Relaxed crystal structures

KMn3O6 (Cmcm), relaxed in r2SCAN:
{"group": "Cmcm", "cell": {"a": 8.521, "b": 5.068, "c": 12.876}, "sites": [["K", "4c", 0, 0.682, 0.25], ["Mn", "4a", 0, 0, 0], ["Mn", "8e", 0.3343, 0, 0], ["O", "8f", 0, 0.3617, 0.0792], ["O", "16h", 0.331, 0.329, 0.075]]}

KMn3O6 (P2/m), relaxed in r2SCAN:
{"group": "P2/m", "cell": {"a": 9.894, "b": 2.869, "c": 9.284, "beta": 100.69}, "sites": [["K", "2m", 0.6842, 0, 0.3193], ["Mn", "1e", 0.5, 0.5, 0], ["Mn", "2m", 0.7647, 0, -0.0247], ["Mn", "1c", 0, 0, 0.5], ["Mn", "2n", 0.9592, 0.5, 0.7598], ["O", "2n", 0.1814, 0.5, 0.1355], ["O", "2m", 0.4632, 0, 0.1217], ["O", "2n", 0.6932, 0.5, 0.0811], ["O", "2m", 0.9478, 0, 0.1415], ["O", "2n", 0.9132, 0.5, 0.383], ["O", "2m", 0.8748, 0, 0.629]]}

K2Mn5O10 (C2/m), relaxed in r2SCAN:
{"group": "C2/m", "cell": {"a": 13.329, "b": 2.873, "c": 10.051, "beta": 93.52}, "sites": [["K", "4i", 0.2617, 0.5, 0.3273], ["Mn", "2d", 0, 0.5, 0.5], ["Mn", "4i", 0.0051, 0, 0.2339], ["Mn", "4i", 0.1576, 0.5, 0.0188], ["O", "4i", 0.0826, 0.5, 0.1711], ["O", "4i", 0.0845, 0, 0.447], ["O", "4i", 0.063, 0.5, 0.6777], ["O", "4i", 0.0938, 0, 0.933], ["O", "4i", 0.2379, 0, 0.1021]]}

KMn3O6 (C2/m), relaxed in r2SCAN:
{"group": "C2/m", "cell": {"a": 13.44, "b": 2.866, "c": 13.429, "beta": 114.25}, "sites": [["K", "4i", 0.3754, 0.5, 0.2829], ["Mn", "4i", 0.1515, 0, -0.0167], ["Mn", "4i", 0.0836, 0.5, 0.186], ["Mn", "4i", 0.1836, 0, 0.4018], ["O", "4i", 0.1191, 0.5, 0.0525], ["O", "4i", 0.3008, 0, 0.0848], ["O", "4i", -0.0175, 0, 0.1393], ["O", "4i", 0.1847, 0, 0.2605], ["O", "4i", 0.0842, 0.5, 0.3605], ["O", "4i", 0.2902, 0.5, 0.4472]]}

KMn3O6 (P21/m), relaxed in r2SCAN:
{"group": "P2_1/m", "cell": {"a": 11.135, "b": 2.863, "c": 9.122, "beta": 98.98}, "sites": [["K", "2e", 0.3223, 0.25, 0.1649], ["Mn", "2e", 0.0751, 0.75, 0.9111], ["Mn", "2e", 0.2542, 0.25, 0.7649], ["Mn", "2e", 0.4322, 0.75, 0.5979], ["O", "2e", 0.0894, 0.25, 0.0578], ["O", "2e", 0.2498, 0.75, 0.9098], ["O", "2e", 0.4686, 0.25, 0.732], ["O", "2e", 0.0638, 0.25, 0.7806], ["O", "2e", 0.2708, 0.75, 0.6328], ["O", "2e", 0.4065, 0.25, 0.4547]]}

KMn3O6 (Cm), relaxed in r2SCAN:
{"group": "Cm", "cell": {"a": 15.361, "b": 2.864, "c": 8.965, "beta": 134.87}, "sites": [["K", "2a", 0.0992, 0, 0.491], ["Mn", "2a", 0.0071, 0, 0.0006], ["Mn", "2a", 0.1862, 0.5, 0.0312], ["Mn", "2a", 0.8321, 0.5, -0.0083], ["O", "2a", 0.0023, 0.5, 0.1419], ["O", "2a", 0.2059, 0, 0.184], ["O", "2a", 0.3542, 0.5, 0.1589], ["O", "2a", 1.0171, 0.5, 0.8734], ["O", "2a", 0.8051, 0, 0.8253], ["O", "2a", 0.6691, 0.5, 0.8642]]}

KMn3O6 (P21/m), relaxed in r2SCAN:
{"group": "P2_1/m", "cell": {"a": 4.985, "b": 12.971, "c": 5.048, "beta": 121.19}, "sites": [["K", "2e", 0.666, 0.25, 0.3476], ["Mn", "2a", 0, 0, 0], ["Mn", "4f", 0.6692, 0.9966, 0.3332], ["O", "4f", -0.0036, 0.0785, 0.3573], ["O", "4f", 0.6661, 0.0742, 0.6626], ["O", "4f", 0.3459, 0.0753, 1.0027]]}

KMn3O6 (Ama2), relaxed in r2SCAN:
{"group": "Ama2", "cell": {"a": 13.009, "b": 5.038, "c": 8.539}, "sites": [["K", "4b", 0.25, 0.0129, 0.3343], ["Mn", "4a", 0, 0, 0.0036], ["Mn", "4a", 0, 0, 0.3381], ["Mn", "4a", 0, 0, 0.6691], ["O", "8c", 0.0779, 0.3568, 1.0033], ["O", "8c", 0.0747, 0.3287, 0.3333], ["O", "8c", 0.0749, 0.3298, 0.674]]}
